Relaxed surfaces of Al2WO6 (P42/mnm)

Miller indices refer to the conventional cell with roughly a = 4.5 Å, c = 8.5 Å. A slab's termination, or an adsorbate's site, needn't be the most stable one. Unless it was free, the lattice is the bulk crystal's, which may come from another functional.

A (110) slab (16 Al, 48 O and 8 W atoms), relaxed in r2SCAN+rVV10:
72
Lattice="6.3288 0 0 0 8.5949 0 0 0 28.0921" pbc="T T F"
O 0 0 7.265
O 3.164 2.795 8.091
O 3.164 5.8 8.091
W 0 0 8.968
O 1.186 4.297 9.141
W 3.164 4.297 9.058
O 5.143 4.297 9.141
O 1.264 1.472 9.209
O 5.065 1.472 9.209
O 1.264 7.122 9.209
O 5.065 7.122 9.209
Al 3.164 1.565 9.507
Al 0 2.886 9.469
Al 0 5.709 9.469
Al 3.164 7.03 9.507
O 3.164 0 10.39
O 3.164 2.967 10.6
O 3.164 5.628 10.6
O 0 0 11.175
O 0 2.918 11.252
O 0 5.676 11.252
Al 0 1.375 12.334
Al 0 7.22 12.334
O 1.916 1.42 12.423
O 4.413 1.42 12.423
Al 3.164 2.894 12.423
Al 3.164 5.701 12.423
O 1.916 7.175 12.423
O 4.413 7.175 12.423
W 3.164 0 12.523
W 0 4.297 12.64
O 1.922 4.297 12.578
O 4.407 4.297 12.578
O 0 0 13.702
O 0 2.782 13.717
O 0 5.813 13.717
O 3.164 0 14.39
O 3.164 2.782 14.375
O 3.164 5.813 14.375
O 1.242 4.297 15.514
W 3.164 4.297 15.452
O 5.087 4.297 15.514
W 0 0 15.569
O 1.249 1.42 15.669
O 5.08 1.42 15.669
Al 0 2.894 15.669
Al 0 5.701 15.669
O 1.249 7.175 15.669
O 5.08 7.175 15.669
Al 3.164 1.375 15.758
Al 3.164 7.22 15.758
O 3.164 2.918 16.84
O 3.164 5.676 16.84
O 3.164 0 16.918
O 0 2.967 17.492
O 0 5.628 17.492
O 0 0 17.702
Al 0 1.565 18.585
Al 3.164 2.886 18.623
Al 3.164 5.709 18.623
Al 0 7.03 18.585
O 1.901 1.472 18.884
O 4.428 1.472 18.884
O 1.901 7.122 18.884
O 4.428 7.122 18.884
W 0 4.297 19.034
O 1.978 4.297 18.951
O 4.35 4.297 18.951
W 3.164 0 19.124
O 0 2.795 20.001
O 0 5.8 20.001
O 3.164 0 20.827

A (211) slab (24 Al, 72 O and 12 W atoms), relaxed in r2SCAN+rVV10:
108
Lattice="9.6901 0 0 4.1334 9.1131 0 0 0 28.0515" pbc="T T F"
O 12.638 8.301 7.25
O 3.693 4.054 7.718
O 10.162 7.774 8.199
O 4.417 1.519 8.352
O 6.55 3.081 8.377
Al 5.351 0.152 8.849
W 11.912 7.987 8.753
W 4.851 3.25 8.884
Al 2.455 4.623 8.89
O 3.067 6.266 9.016
O 7.046 0.685 9.144
O 10.447 4.654 9.269
O 5.479 5.108 9.613
O 1.845 0.704 9.753
O 13.519 8.469 9.839
Al 7.243 2.27 9.996
Al 4.6 6.713 9.987
O 3.211 3.571 10.076
O 7.99 3.885 10.312
O 8.629 8.671 10.265
O 6.333 7.226 10.364
O 5.593 2.486 10.632
Al 6.998 5.487 10.592
Al 9.911 0.875 10.73
O 11.1 7.468 10.844
O 10.461 2.654 11.01
W 9.74 4.434 10.991
O 8.76 6.067 11.013
W 6.909 8.995 11.032
O 8.263 1.389 11.239
O 3.987 6.311 11.612
Al 2.573 3.22 11.739
Al 9.499 7.758 11.678
O 3.401 1.539 11.752
O 11.367 4.934 11.784
O 1.129 0.058 12.053
O 5.961 0.392 12.34
O 6.467 5.163 12.266
Al 11.962 6.723 12.256
Al 5.072 2.12 12.364
O 7.785 8.069 12.541
O 4.187 3.761 12.55
O 9.07 4.045 12.844
O 12.591 8.372 12.98
W 7.596 0.939 13.107
O 6.763 2.649 13.094
W 4.782 5.475 13.195
O 10.305 6.942 13.182
O 1.881 2.874 13.469
O 9.303 1.49 13.745
Al 7.437 4.326 13.718
O 5.442 7.193 13.694
Al 4.608 8.878 13.797
O 3.101 5.851 13.873
O 4.522 1.68 14.179
Al 9.876 3.205 14.334
O 8.01 6.041 14.306
Al 7.149 7.765 14.254
O 2.182 0.337 14.357
O 5.742 4.656 14.583
O 7.009 0.588 14.869
W 2.842 2.055 14.857
W 9.717 6.592 14.945
O 10.551 4.881 14.958
O 8.856 8.271 15.071
O 8.244 3.485 15.208
O 3.437 3.769 15.501
O 3.972 8.575 15.51
Al 2.551 5.41 15.687
O 11.353 7.139 15.711
Al 5.352 0.807 15.796
O 1.156 2.367 15.785
O 6.495 7.472 15.998
O 5.947 2.596 16.268
Al 5.051 4.31 16.312
O 4.222 5.991 16.299
O 3.636 1.22 16.44
Al 11.948 8.886 16.374
O 9.051 6.142 16.812
O 8.554 1.463 17.039
O 6.853 4.876 17.041
W 4.848 7.648 17.019
W 7.573 3.096 17.06
O 6.213 0.063 17.207
Al 7.403 6.655 17.322
O 11.721 5.044 17.419
Al 10.316 2.043 17.459
O 1.291 0.304 17.687
O 9.324 3.645 17.74
O 12.818 7.972 17.787
O 4.413 3.959 17.975
Al 3.024 0.818 18.064
Al 10.071 5.26 18.055
O 7.928 8.175 18.213
O 5.778 6.826 18.298
O 2.144 2.422 18.439
O 6.867 2.876 18.782
O 10.268 6.845 18.908
O 4.556 1.264 19.036
Al 5.169 2.907 19.162
W 2.772 4.28 19.168
Al 11.963 7.379 19.202
W 9.535 8.657 19.299
O 10.764 4.449 19.675
O 3.207 6.011 19.7
O 11.285 8.869 19.853
O 3.93 3.476 20.334
O 8.809 8.342 20.801

A (101) slab (12 Al, 36 O and 6 W atoms), relaxed in r2SCAN+rVV10:
54
Lattice="4.4751 0 0 0 9.6901 0 0 0 25.5764" pbc="T T F"
O 0.591 4.457 7.341
O 1.646 9.302 7.341
O 3.415 1.574 7.462
O 3.298 6.42 7.462
Al 4.355 2.931 7.933
Al 2.358 7.776 7.933
W 2.255 0.714 8.681
W 4.458 5.559 8.681
O 1.281 2.35 8.78
O 0.956 7.195 8.78
O 3.393 3.948 9.008
O 3.32 8.793 9.008
O 0.965 0.071 9.997
O 1.273 4.916 9.997
O 3.199 1.562 10.182
Al 2.202 3.251 10.214
O 3.514 6.407 10.182
Al 0.035 8.096 10.214
Al 0.012 0.927 11.408
O 0.896 2.613 11.353
Al 2.226 5.772 11.408
O 1.341 7.458 11.353
O 3.097 4.124 11.59
O 3.616 8.969 11.59
O 1.345 0.315 12.667
O 0.893 5.16 12.667
W 0 3.49 12.788
W 2.238 8.335 12.788
O 3.582 1.82 12.909
O 3.13 6.665 12.909
O 1.379 2.856 13.987
O 0.859 7.701 13.987
Al 2.249 1.208 14.169
O 3.579 4.367 14.224
Al 4.464 6.053 14.169
O 3.134 9.212 14.224
O 0.961 0.573 15.395
Al 2.273 3.729 15.363
O 1.276 5.418 15.395
Al 4.44 8.575 15.363
O 3.202 2.064 15.579
O 3.51 6.909 15.579
O 1.082 3.032 16.568
O 1.155 7.877 16.568
O 3.194 4.63 16.796
O 3.519 9.475 16.796
W 0.017 1.421 16.896
W 2.22 6.266 16.896
Al 0.12 4.049 17.643
Al 2.117 8.894 17.643
O 1.177 0.561 18.114
O 1.06 5.406 18.114
O 3.884 2.523 18.235
O 2.829 7.368 18.235

A (001) slab (8 Al, 24 O and 4 W atoms), relaxed in r2SCAN+rVV10:
36
Lattice="4.4751 0 0 0 4.4751 0 0 0 30.492" pbc="T T F"
O 3.49 0.985 7.38
O 0.985 3.49 7.38
Al 2.238 2.238 7.662
W 0 0 8.667
O 1.342 1.342 8.858
O 3.133 3.133 8.858
O 3.6 0.875 10.186
O 0.875 3.6 10.186
Al 2.238 2.238 10.292
Al 0 0 11.626
O 1.349 1.349 11.679
O 3.126 3.126 11.679
O 3.601 0.874 13.084
W 2.238 2.238 13.119
O 0.874 3.601 13.084
Al 0 0 14.485
O 1.347 1.347 14.537
O 3.128 3.128 14.537
O 3.584 0.891 15.955
Al 2.238 2.238 16.007
O 0.891 3.584 15.955
W 0 0 17.373
O 1.364 1.364 17.408
O 3.111 3.111 17.408
O 3.587 0.888 18.813
O 0.888 3.587 18.813
Al 2.238 2.238 18.865
Al 0 0 20.2
O 1.363 1.363 20.306
O 3.112 3.112 20.306
O 3.58 0.895 21.633
O 0.895 3.58 21.633
W 2.238 2.238 21.825
Al 0 0 22.83
O 1.252 1.252 23.112
O 3.223 3.223 23.112

A (110) slab (24 Al, 72 O and 12 W atoms), relaxed in r2SCAN+rVV10 with the first 36 atoms held:
108
Lattice="6.3288 0 0 0 8.5949 0 0 0 34.4209" pbc="T T F"
O 3.164 0 14.393
O 3.164 2.868 14.371
O 3.164 5.727 14.371
W 0 0 15.628
O 1.257 1.43 15.628
Al 3.164 1.411 15.628
O 5.071 1.43 15.628
Al 0 2.886 15.628
O 1.235 4.297 15.628
W 3.164 4.297 15.628
O 5.094 4.297 15.628
Al 0 5.709 15.628
O 1.257 7.165 15.628
Al 3.164 7.183 15.628
O 5.071 7.165 15.628
O 3.164 0 16.863
O 3.164 2.868 16.886
O 3.164 5.727 16.886
O 0 2.868 17.535
O 0 5.727 17.535
O 0 0 17.558
W 3.164 0 18.793
Al 0 1.411 18.793
O 1.907 1.43 18.793
O 4.422 1.43 18.793
Al 3.164 2.886 18.793
W 0 4.297 18.793
O 1.929 4.297 18.793
O 4.399 4.297 18.793
Al 3.164 5.709 18.793
Al 0 7.183 18.793
O 1.907 7.165 18.793
O 4.422 7.165 18.793
O 0 0 20.028
O 0 2.868 20.05
O 0 5.727 20.05
O 0 0 7.274
O 3.164 2.8 8.099
O 3.164 5.795 8.099
W 0 0 8.978
W 3.164 4.297 9.074
O 1.268 1.47 9.21
O 5.061 1.47 9.21
O 1.184 4.297 9.154
O 5.144 4.297 9.154
O 1.268 7.124 9.21
O 5.061 7.124 9.21
Al 3.164 1.572 9.508
Al 0 2.881 9.472
Al 0 5.714 9.472
Al 3.164 7.023 9.508
O 3.164 0 10.4
O 3.164 2.963 10.61
O 3.164 5.632 10.61
O 0 0 11.174
O 0 2.892 11.253
O 0 5.703 11.253
Al 0 1.356 12.369
O 1.918 1.421 12.438
O 4.41 1.421 12.438
Al 3.164 2.907 12.448
Al 3.164 5.688 12.448
Al 0 7.239 12.369
O 1.918 7.174 12.438
O 4.41 7.174 12.438
W 3.164 0 12.486
O 1.912 4.297 12.544
O 4.416 4.297 12.544
W 0 4.297 12.597
O 0 0 13.7
O 0 2.818 13.732
O 0 5.777 13.732
O 3.164 0 20.721
O 3.164 2.818 20.689
O 3.164 5.777 20.689
W 3.164 4.297 21.824
W 0 0 21.935
O 1.252 4.297 21.877
O 5.077 4.297 21.877
O 1.246 1.421 21.982
O 5.083 1.421 21.982
Al 0 2.907 21.973
Al 0 5.688 21.973
O 1.246 7.174 21.982
O 5.083 7.174 21.982
Al 3.164 1.356 22.052
Al 3.164 7.239 22.052
O 3.164 0 23.246
O 3.164 2.892 23.168
O 3.164 5.703 23.168
O 0 2.963 23.81
O 0 5.632 23.81
O 0 0 24.021
Al 0 1.572 24.913
Al 3.164 2.881 24.949
Al 3.164 5.714 24.949
Al 0 7.023 24.913
O 1.897 1.47 25.211
O 4.432 1.47 25.211
O 1.897 7.124 25.211
O 4.432 7.124 25.211
W 0 4.297 25.347
O 1.98 4.297 25.267
O 4.349 4.297 25.267
W 3.164 0 25.443
O 0 2.8 26.322
O 0 5.795 26.322
O 3.164 0 27.147
